Relaxed structures: Pca21 PtGeSe(010) on Pnma BaCeO3(010)

1 cell of PtGeSe(010) on 1 of BaCeO3(010), with [001] along [100]; the film is strained by +3.3% and +3.2% in the plane and −1.7% along its normal. The learned potential PET-MAD placed the film on the substrate, for up to three pairs of terminations. DFT then relaxed up to 6 Å on each side of the interface, with the rest of the substrate held and the rest of the film rigid, and the same atoms of each slab alone.

The interface (10 Ba, 10 Ce, 16 Ge, 30 O, 16 Pt and 16 Se atoms), relaxed in r2SCAN+rVV10:
98
Lattice="6.2092 0 0 0 6.2326 0 0 0 57.6" pbc="T T F"
O 1.5 4.64 6.544
O 4.603 4.708 6.537
Ce 3.08 3.145 6.554
Ce 6.184 6.206 6.555
O 1.541 1.547 6.911
O 4.648 1.566 6.909
Ba 3.062 0.01 8.605
Ba 6.165 3.111 8.602
O 3.13 3.499 8.701
O 0.017 5.848 8.702
O 4.423 1.337 10.582
O 1.32 1.777 10.579
Ce 0 0 10.896
Ce 3.105 3.116 10.896
O 4.842 4.493 11.269
O 1.737 4.856 11.269
O 6.108 0.496 13.087
O 3.003 2.62 13.087
Ba 0.14 3.158 13.087
Ba 3.244 6.191 13.087
O 4.842 4.493 14.905
O 1.737 4.856 14.905
Ce 0 0 15.279
Ce 3.105 3.116 15.279
O 4.472 1.377 15.652
O 1.368 1.74 15.652
Ba 2.965 0.041 17.47
Ba 6.07 3.075 17.47
O 3.206 3.612 17.47
O 0.101 5.737 17.47
O 4.472 1.377 19.288
O 1.368 1.74 19.288
Ce 0 0 19.661
Ce 3.105 3.116 19.661
O 4.842 4.493 20.034
O 1.737 4.856 20.034
O 6.111 0.449 21.871
O 3.006 2.632 21.867
Ba 0.164 3.134 21.857
Ba 3.269 6.183 21.855
O 1.857 4.917 23.744
O 4.963 4.362 23.77
Ce 3.107 3.066 24.088
Ce 0.004 6.209 24.086
O 4.376 1.229 24.38
O 1.27 1.809 24.396
Ba 5.982 3.165 26.117
Ba 2.873 6.091 26.077
O 3.368 3.517 26.218
O 0.28 5.697 26.209
Se 4.634 0.532 28.717
Se 1.523 2.013 28.693
Pt 3.805 2.857 29.418
Pt 0.707 5.917 29.411
Ge 3.06 5.193 29.948
Ge 6.167 3.572 29.961
Ge 6.113 0.459 31.597
Ge 3.008 2.037 31.593
Pt 0.687 2.761 32.215
Pt 3.791 5.969 32.216
Se 4.502 3.545 32.931
Se 1.401 5.178 32.931
Se 4.516 0.413 34.635
Se 1.414 2.071 34.63
Pt 3.816 2.864 35.35
Pt 0.71 5.852 35.351
Ge 6.155 3.537 36.018
Ge 3.051 5.179 36.022
Ge 6.157 0.422 37.564
Ge 3.052 2.059 37.564
Pt 0.711 2.738 38.231
Pt 3.817 5.979 38.235
Se 4.516 3.533 38.95
Se 1.412 5.182 38.952
Se 4.516 0.413 40.622
Se 1.414 2.071 40.617
Pt 3.816 2.864 41.337
Pt 0.71 5.852 41.338
Ge 6.155 3.537 42.005
Ge 3.051 5.179 42.009
Ge 6.157 0.422 43.551
Ge 3.052 2.059 43.551
Pt 0.711 2.738 44.218
Pt 3.817 5.979 44.222
Se 4.516 3.533 44.937
Se 1.412 5.182 44.939
Se 4.498 0.432 46.633
Se 1.393 2.051 46.63
Pt 3.78 2.846 47.327
Pt 0.678 5.87 47.328
Ge 6.09 3.572 47.933
Ge 2.988 5.144 47.939
Ge 6.172 0.422 49.621
Ge 3.065 2.061 49.622
Pt 0.7 2.804 50.093
Pt 3.81 5.914 50.099
Se 4.591 3.564 50.899
Se 1.489 5.151 50.898

The strained slab of Pca21 PtGeSe(010) alone (16 Ge, 16 Pt and 16 Se atoms), relaxed in r2SCAN+rVV10:
48
Lattice="6.2092 0 0 0 6.2326 0 0 0 35.84" pbc="T T F"
Se 4.809 0.343 6.791
Se 1.705 1.915 6.791
Pt 3.991 2.684 7.591
Pt 0.887 5.805 7.591
Ge 0.141 3.435 8.064
Ge 3.245 5.055 8.064
Ge 6.205 0.353 9.728
Ge 3.1 1.904 9.727
Pt 0.804 2.647 10.341
Pt 3.909 5.842 10.342
Se 4.612 3.426 11.052
Se 1.508 5.062 11.052
Se 4.638 0.298 12.768
Se 1.536 1.956 12.763
Pt 3.938 2.749 13.483
Pt 0.832 5.737 13.484
Ge 0.067 3.422 14.152
Ge 3.173 5.064 14.155
Ge 0.069 0.308 15.698
Ge 3.174 1.945 15.697
Pt 0.833 2.623 16.365
Pt 3.939 5.864 16.369
Se 4.638 3.418 17.084
Se 1.533 5.067 17.085
Se 4.638 0.298 18.755
Se 1.536 1.956 18.75
Pt 3.938 2.749 19.47
Pt 0.832 5.737 19.471
Ge 0.067 3.422 20.139
Ge 3.173 5.064 20.142
Ge 0.069 0.308 21.685
Ge 3.174 1.945 21.684
Pt 0.833 2.623 22.352
Pt 3.939 5.864 22.356
Se 4.638 3.418 23.071
Se 1.533 5.067 23.072
Se 4.62 0.317 24.767
Se 1.515 1.936 24.763
Pt 3.901 2.732 25.46
Pt 0.799 5.755 25.462
Ge 0.003 3.457 26.067
Ge 3.109 5.029 26.073
Ge 0.084 0.308 27.755
Ge 3.187 1.946 27.755
Pt 0.821 2.689 28.227
Pt 3.932 5.799 28.232
Se 4.713 3.449 29.032
Se 1.611 5.036 29.032

The interface (10 Ba, 10 Ce, 16 Ge, 30 O, 16 Pt and 16 Se atoms), relaxed in r2SCAN+rVV10:
98
Lattice="6.2092 0 0 0 6.2326 0 0 0 60.48" pbc="T T F"
O 3.321 3.578 7.817
O 0.221 5.765 7.816
Ba 5.971 3.268 7.857
Ba 2.868 6.078 7.86
O 4.304 1.198 9.57
O 1.199 1.917 9.571
Ce 6.197 0.03 9.913
Ce 3.092 3.086 9.913
O 5.048 4.304 10.176
O 1.945 5.045 10.178
O 6.076 0.482 12.136
O 2.976 2.635 12.136
Ba 0.153 3.139 12.167
Ba 3.259 6.213 12.169
O 4.842 4.493 13.973
O 1.737 4.856 13.973
Ce 0 0 14.346
Ce 3.105 3.116 14.346
O 4.472 1.377 14.719
O 1.368 1.74 14.719
Ba 2.965 0.041 16.537
Ba 6.07 3.075 16.537
O 3.206 3.612 16.537
O 0.101 5.737 16.537
O 4.472 1.377 18.356
O 1.368 1.74 18.356
Ce 0 0 18.729
Ce 3.105 3.116 18.729
O 4.842 4.493 19.102
O 1.737 4.856 19.102
O 6.108 0.496 20.92
O 3.003 2.62 20.92
Ba 0.14 3.158 20.92
Ba 3.244 6.191 20.92
O 4.842 4.493 22.738
O 1.737 4.856 22.738
Ce 0.005 0.014 23.106
Ce 3.11 3.1 23.107
O 4.425 1.332 23.421
O 1.321 1.782 23.425
O 3.134 3.512 25.305
O 0.009 5.827 25.302
Ba 6.156 3.115 25.393
Ba 3.056 6.225 25.392
O 1.531 1.542 27.064
O 4.635 1.564 27.068
Ce 6.17 6.213 27.448
Ce 3.066 3.123 27.453
O 1.484 4.624 27.527
O 4.587 4.714 27.547
Se 6.134 0.705 30.542
Se 3.028 2.251 30.529
Pt 0.73 3.053 31.278
Pt 3.834 6.13 31.274
Ge 4.59 3.787 31.775
Ge 1.488 5.393 31.776
Ge 4.693 0.689 33.437
Ge 1.589 2.255 33.438
Pt 3.897 2.989 34.041
Pt 0.793 6.188 34.043
Se 0.084 3.772 34.757
Se 3.189 5.403 34.758
Se 0.076 0.642 36.467
Se 3.178 2.3 36.462
Pt 0.776 3.093 37.182
Pt 3.882 6.081 37.183
Ge 4.647 3.766 37.851
Ge 1.541 5.408 37.854
Ge 4.645 0.651 39.397
Ge 1.54 2.288 39.396
Pt 3.881 2.967 40.064
Pt 0.775 6.208 40.068
Se 0.076 3.762 40.783
Se 3.18 5.411 40.784
Se 3.178 2.3 42.449
Se 0.076 0.642 42.454
Pt 0.776 3.093 43.169
Pt 3.882 6.081 43.17
Ge 4.647 3.766 43.838
Ge 1.541 5.408 43.841
Ge 4.645 0.651 45.384
Ge 1.54 2.288 45.383
Pt 3.881 2.967 46.051
Pt 0.775 6.208 46.055
Se 0.076 3.762 46.77
Se 3.18 5.411 46.771
Se 0.094 0.661 48.466
Se 3.199 2.28 48.462
Pt 0.812 3.075 49.159
Pt 3.914 6.099 49.161
Ge 4.711 3.801 49.766
Ge 1.604 5.373 49.772
Ge 4.629 0.651 51.454
Ge 1.527 2.29 51.454
Pt 3.892 3.033 51.926
Pt 0.782 6.143 51.931
Se 0.001 3.793 52.731
Se 3.103 5.38 52.731
